Relaxed structures: P42/mnm IrO2(110) on I4/mmm ZrAl3(001)

4 cells of IrO2(110) on 5 of ZrAl3(001), with [1-1-2] along [2-10]; the film is strained by +0.0% and −0.1% in the plane and +0.2% along its normal. The learned potential PET-MAD placed the film on the substrate, for up to three pairs of terminations. DFT then relaxed up to 6 Å on each side of the interface, with the rest of the substrate held and the rest of the film rigid, and the same atoms of each slab alone.

The interface (60 Al, 32 Ir, 64 O and 20 Zr atoms), relaxed in r2SCAN+rVV10:
176
Lattice="3.994 7.988 0 -7.988 3.994 0 0 0 43.2" pbc="T T F"
Al -2 1.998 7.581
Al -5.994 5.992 7.581
Al -2 5.992 7.581
Al 1.994 5.992 7.581
Al -2 9.986 7.581
Zr -3.996 3.992 7.754
Zr -0.002 3.992 7.754
Zr -3.996 7.986 7.754
Zr -0.002 7.986 7.754
Zr 3.993 7.986 7.754
Al -3.994 1.996 9.708
Al 0 1.996 9.708
Al -5.99 3.995 9.708
Al -1.996 3.995 9.708
Al -3.994 5.99 9.708
Al 0 5.99 9.708
Al -5.99 7.989 9.708
Al -1.996 7.989 9.708
Al 1.998 7.989 9.708
Al -3.994 9.984 9.708
Zr -7.984 3.992 11.725
Zr -3.99 3.992 11.725
Zr 0.004 3.992 11.725
Zr -3.99 7.986 11.725
Zr 0.004 7.986 11.725
Al -1.994 1.995 11.894
Al -5.988 5.989 11.894
Al -1.994 5.989 11.894
Al 2 5.989 11.894
Al -1.994 9.983 11.894
Al -3.994 1.997 13.984
Al 0 1.997 13.984
Al -5.991 3.994 13.984
Al -1.997 3.994 13.984
Al 1.997 3.994 13.984
Al -3.994 5.991 13.984
Al 0 5.991 13.984
Al -1.997 7.988 13.984
Al 1.997 7.988 13.984
Al -3.994 9.985 13.984
Al 0 0 16.125
Al -3.994 3.994 16.125
Al 0 3.994 16.125
Al -3.994 7.988 16.125
Al 0 7.988 16.125
Zr -1.997 1.997 16.237
Zr -5.991 5.991 16.237
Zr -1.997 5.991 16.237
Zr 1.997 5.991 16.237
Zr -1.997 9.985 16.237
Al -2.001 3.986 18.231
Al -4.009 5.993 18.248
Al 0.003 6 18.247
Al 0.008 1.992 18.251
Al -5.997 3.99 18.274
Al 2.001 4.001 18.264
Al -2.01 7.99 18.262
Al 2.004 7.986 18.259
Al -3.988 9.99 18.282
Al -0.014 9.973 18.27
Zr -1.989 5.93 20.247
Zr -1.975 2.033 20.261
Al -4.012 3.966 20.346
Zr -6.015 6.012 20.318
Zr 1.959 5.988 20.306
Al -0.033 7.993 20.346
Al 0.019 3.999 20.365
Al -3.992 8.012 20.367
Zr -1.989 9.979 20.386
Al -3.984 11.965 20.39
Al -4 5.986 22.117
Al 1.96 8.029 22.114
Al -1.957 7.802 22.392
Al -0.093 1.93 22.465
Al -1.744 4.033 22.543
Al -4.131 2.092 22.629
Al -0.022 6.085 22.635
Al 1.771 4.037 22.686
Al -6.123 4.221 22.668
Al -3.68 10.012 22.684
O -3.127 3.415 23.564
O -5.075 9.292 23.587
O -3.92 6.541 23.738
O 1.958 8.421 23.778
O -0.478 9.371 24.31
O 1.567 3.302 24.383
O -5.473 4.358 24.386
O 0.526 6.304 24.399
Ir -0.207 4.39 24.639
Ir -7.206 5.408 24.726
Ir -1.162 7.446 24.664
Ir -2.239 10.441 24.69
Ir -3.589 4.941 24.939
Ir -2.601 1.932 24.965
Ir 2.375 6.9 24.973
Ir -4.561 7.916 25.016
O -1.743 5.564 25.148
O -0.769 2.556 25.223
O -2.732 8.571 25.198
O -3.787 11.555 25.249
O -3.17 3.419 26.125
O -4.093 6.4 26.172
O 1.83 8.392 26.153
O -5.153 9.389 26.161
O 0.063 4.493 26.791
O -6.911 5.501 26.831
O -0.949 7.487 26.825
O -1.89 10.489 26.824
O -1.358 2.347 28.044
Ir 0.494 2.969 28.032
Ir -6.496 3.965 28.035
Ir -0.507 5.965 28.027
Ir -1.503 8.955 28.036
Ir -3.015 3.458 28.06
O -4.652 4.577 28.093
O -2.355 5.339 28.054
Ir -4.005 6.448 28.081
O 1.334 6.574 28.09
O 3.633 7.338 28.06
O -5.65 7.569 28.091
O -3.356 8.336 28.057
Ir 1.981 8.451 28.074
Ir -5.013 9.448 28.075
O 0.34 9.568 28.087
O -0.01 4.463 29.265
O -6.999 5.462 29.265
O -1.008 7.459 29.265
O -2.007 10.454 29.265
O -3.005 3.466 30.008
O -4.003 6.461 30.008
O 1.988 8.458 30.008
O -5.002 9.457 30.008
Ir -2.507 1.968 31.228
O -0.662 2.583 31.245
O 1.638 3.35 31.228
O -5.351 4.349 31.228
Ir -0.01 4.466 31.234
Ir -3.505 4.963 31.228
Ir -7 5.465 31.234
O -1.661 5.579 31.245
O 0.64 6.346 31.228
Ir 2.486 6.96 31.228
Ir -1.009 7.462 31.234
Ir -4.504 7.959 31.228
O -2.659 8.575 31.245
O -0.359 9.341 31.228
Ir -2.008 10.457 31.234
O -3.658 11.57 31.245
O -3.026 3.46 32.426
O -4.024 6.455 32.426
O 1.967 8.452 32.426
O -5.023 9.451 32.426
O 0.004 4.473 33.178
O -6.986 5.471 33.178
O -0.995 7.468 33.178
O -1.993 10.464 33.178
Ir -2.989 3.476 34.345
Ir -3.988 6.472 34.345
Ir 2.003 8.469 34.345
Ir -4.986 9.467 34.345
Ir 0.506 2.977 34.432
Ir -6.484 3.975 34.432
Ir -0.493 5.972 34.432
Ir -1.491 8.968 34.432
O -1.35 2.357 34.467
O -4.627 4.593 34.473
O -2.349 5.352 34.467
O 1.364 6.59 34.473
O 3.642 7.349 34.467
O -5.625 7.588 34.473
O -3.347 8.348 34.467
O 0.366 9.585 34.473
O 0.002 4.473 35.58
O -6.987 5.471 35.58
O -0.996 7.468 35.58
O -1.995 10.464 35.58

The strained slab of P42/mnm IrO2(110) alone (32 Ir and 64 O atoms), relaxed in r2SCAN+rVV10:
96
Lattice="3.994 7.988 0 -7.988 3.994 0 0 0 25.6" pbc="T T F"
O -2.999 3.465 6.847
O -3.997 6.46 6.847
O 1.994 8.457 6.847
O -4.996 9.456 6.847
Ir -2.499 1.967 8.015
O -0.65 2.584 8.006
O 1.641 3.347 8.01
O -5.348 4.346 8.01
Ir -3.498 4.962 8.015
O -1.648 5.579 8.006
O 0.643 6.343 8.01
Ir 2.493 6.959 8.015
Ir -4.496 7.958 8.015
O -2.647 8.575 8.006
O -0.356 9.338 8.01
O -3.645 11.57 8.006
Ir -0.002 4.464 8.098
Ir -6.992 5.462 8.098
Ir -1.001 7.459 8.098
Ir -1.999 10.455 8.098
O -3.005 3.462 9.248
O -4.004 6.458 9.249
O 1.987 8.455 9.249
O -5.002 9.453 9.249
O -0.046 4.448 10.011
O -7.036 5.446 10.011
O -1.045 7.443 10.011
O -2.043 10.439 10.011
O -1.373 2.342 11.209
Ir 0.478 2.958 11.215
Ir -3.016 3.458 11.201
Ir -6.512 3.957 11.215
O -4.662 4.574 11.196
O -2.371 5.338 11.209
Ir -0.521 5.954 11.215
Ir -4.015 6.454 11.201
O 1.329 6.57 11.196
O 3.62 7.334 11.209
O -5.661 7.569 11.196
O -3.369 8.333 11.209
Ir 1.976 8.451 11.201
Ir -1.519 8.949 11.215
Ir -5.013 9.449 11.201
O 0.33 9.566 11.196
O -0.02 4.456 12.428
O -7.01 5.455 12.428
O -1.019 7.452 12.428
O -2.017 10.447 12.428
O -3.015 3.459 13.171
O -4.014 6.454 13.171
O 1.977 8.451 13.171
O -5.012 9.45 13.171
Ir -2.517 1.96 14.391
O -0.672 2.576 14.408
O 1.628 3.343 14.391
O -5.361 4.341 14.391
Ir -0.021 4.459 14.397
Ir -3.516 4.956 14.391
Ir -7.01 5.457 14.397
O -1.671 5.572 14.408
O 0.63 6.338 14.391
Ir 2.475 6.953 14.391
Ir -1.019 7.455 14.397
Ir -4.514 7.951 14.391
O -2.669 8.567 14.408
O -0.369 9.334 14.391
Ir -2.018 10.45 14.397
O -3.668 11.563 14.408
O -3.036 3.453 15.589
O -4.035 6.448 15.589
O 1.956 8.445 15.589
O -5.033 9.444 15.589
O -0.007 4.466 16.342
O -6.996 5.464 16.342
O -1.005 7.461 16.342
O -2.004 10.457 16.342
Ir -2.999 3.469 17.508
Ir -3.998 6.465 17.508
Ir 1.993 8.462 17.508
Ir -4.996 9.46 17.508
O -1.361 2.35 17.63
Ir 0.496 2.97 17.595
Ir -6.494 3.968 17.595
O -4.637 4.585 17.636
O -2.359 5.345 17.63
Ir -0.503 5.965 17.595
O 1.354 6.582 17.636
O 3.632 7.342 17.63
O -5.636 7.581 17.636
O -3.358 8.341 17.63
Ir -1.501 8.961 17.595
O 0.355 9.578 17.636
O -0.008 4.466 18.743
O -6.998 5.464 18.743
O -1.007 7.461 18.743
O -2.005 10.457 18.743

The interface (60 Al, 32 Ir, 64 O and 20 Zr atoms), relaxed in r2SCAN+rVV10:
176
Lattice="3.994 7.988 0 -7.988 3.994 0 0 0 43.2" pbc="T T F"
Al -0.006 1.996 7.535
Al -5.994 3.993 7.536
Al -2 3.993 7.536
Al 1.994 3.993 7.536
Al -4 5.99 7.535
Al -0.006 5.99 7.535
Al -2 7.987 7.536
Al 1.994 7.987 7.536
Al -4 9.984 7.535
Al -0.006 9.984 7.535
Al -3.999 3.994 9.64
Al -0.005 3.994 9.64
Al -3.999 7.988 9.64
Al -0.005 7.988 9.64
Al 3.989 7.988 9.64
Zr -2.001 1.996 9.735
Zr -5.995 5.99 9.735
Zr -2.001 5.99 9.735
Zr 1.993 5.99 9.735
Zr -2.001 9.984 9.735
Al -0.003 1.997 11.77
Al -5.995 3.994 11.769
Al -2.001 3.994 11.769
Al 1.994 3.994 11.769
Al -3.998 5.99 11.77
Al -0.003 5.991 11.77
Al -2.001 7.988 11.769
Al 1.994 7.988 11.769
Al -3.998 9.985 11.77
Al -0.004 9.985 11.77
Zr -1.997 1.997 13.788
Zr -5.991 5.991 13.788
Zr -1.997 5.991 13.788
Zr 1.997 5.991 13.788
Zr -1.997 9.985 13.788
Al 0 0 13.9
Al -3.994 3.994 13.9
Al 0 3.994 13.9
Al -3.994 7.988 13.9
Al 0 7.988 13.9
Al -3.994 1.997 16.041
Al 0 1.997 16.041
Al -5.991 3.994 16.041
Al -1.997 3.994 16.041
Al 1.997 3.994 16.041
Al -3.994 5.991 16.041
Al 0 5.991 16.041
Al -1.997 7.988 16.041
Al 1.997 7.988 16.041
Al -3.994 9.985 16.041
Al -1.992 1.99 18.148
Al -1.998 5.99 18.132
Al -2.002 9.986 18.147
Zr 0.002 3.983 18.246
Al -5.988 5.986 18.228
Al 1.997 5.996 18.23
Zr -7.983 3.993 18.33
Zr -3.994 7.998 18.254
Zr -0.013 7.996 18.348
Zr -3.984 3.982 18.352
Al -1.898 3.943 20.285
Al 1.988 3.995 20.32
Al -0.065 5.909 20.3
Al -3.934 6.07 20.303
Al -2.088 8.03 20.309
Al -0.021 2.009 20.354
Al -5.993 3.917 20.38
Al 2.007 8.052 20.366
Al -3.971 9.977 20.351
Al -0.004 9.974 20.369
Al -5.967 5.988 22.038
Al 1.971 5.993 22.027
Zr -3.811 4.066 22.212
Zr -0.153 7.892 22.231
Al -2.086 1.842 22.646
Zr -7.972 3.99 22.57
Zr -3.937 8.045 22.623
Zr -0.12 3.947 22.653
Al -2.019 6.009 22.654
Al -1.849 10.073 22.881
O 1.353 5.481 23.625
O -5.385 6.565 23.63
O -4.695 3.334 23.84
O 0.741 8.765 23.811
O -6.885 4.454 24.491
O 2.866 7.614 24.538
Ir -0.565 1.595 24.732
O 0.105 3.48 24.718
O -4.118 8.576 24.707
O -1.766 9.352 24.721
Ir -3.47 10.472 24.729
Ir -2.44 7.452 24.835
Ir -1.579 4.584 24.884
Ir 1.988 4.033 24.951
Ir -5.016 5.032 24.97
Ir 1.009 7.038 24.954
Ir -3.96 2.048 25.163
O -2.156 2.719 25.162
O -0.832 6.408 25.215
O -3.177 5.651 25.303
O 1.485 5.529 26.149
O -4.62 3.542 26.248
O -5.487 6.542 26.156
O 0.629 8.516 26.24
O -0.44 1.534 26.863
O -1.443 4.54 26.932
O -2.467 7.577 26.907
O -3.49 10.543 26.86
O -2.824 2.434 28.14
Ir -0.969 3.037 28.109
O 0.873 3.658 28.11
Ir -7.962 4.044 28.099
O -6.123 4.671 28.138
O -3.821 5.433 28.147
Ir 1.516 5.539 28.118
Ir -1.972 6.049 28.118
Ir -5.467 6.546 28.12
O -0.124 6.657 28.147
O 2.177 7.413 28.129
O -4.822 8.427 28.101
Ir -2.977 9.048 28.107
O -1.123 9.652 28.133
Ir -4.481 3.558 28.155
Ir 0.534 8.527 28.152
O -0.475 1.55 29.334
O -1.473 4.546 29.334
O -2.472 7.541 29.334
O -3.47 10.537 29.334
O -4.468 3.548 30.076
O 1.523 5.545 30.076
O -5.467 6.544 30.076
O 0.524 8.541 30.076
Ir -0.475 1.553 31.302
Ir -3.97 2.05 31.296
O -2.126 2.666 31.313
O 0.175 3.433 31.297
Ir 2.021 4.047 31.296
O -6.815 4.431 31.297
Ir -1.474 4.549 31.302
Ir -4.969 5.046 31.296
O -3.124 5.662 31.313
O -0.824 6.428 31.297
Ir 1.022 7.043 31.296
Ir -2.472 7.544 31.302
O 2.867 7.659 31.313
O -4.123 8.657 31.313
O -1.822 9.424 31.297
Ir -3.471 10.54 31.302
O -4.489 3.542 32.495
O 1.502 5.539 32.495
O -5.488 6.538 32.495
O 0.503 8.535 32.495
O -0.461 1.56 33.247
O -1.46 4.555 33.247
O -2.458 7.551 33.247
O -3.457 10.546 33.247
Ir -4.453 3.559 34.413
Ir 1.538 5.556 34.413
Ir -5.451 6.554 34.413
Ir 0.54 8.551 34.413
O -2.814 2.439 34.535
Ir -0.958 3.059 34.5
O 0.899 3.677 34.542
Ir -7.947 4.058 34.5
O -6.09 4.675 34.542
O -3.812 5.435 34.535
Ir -1.956 6.055 34.5
O -0.099 6.672 34.542
O 2.179 7.432 34.535
O -4.811 8.43 34.535
Ir -2.955 9.05 34.5
O -1.098 9.668 34.542
O -0.463 1.56 35.649
O -1.461 4.555 35.649
O -2.46 7.551 35.649
O -3.458 10.546 35.649
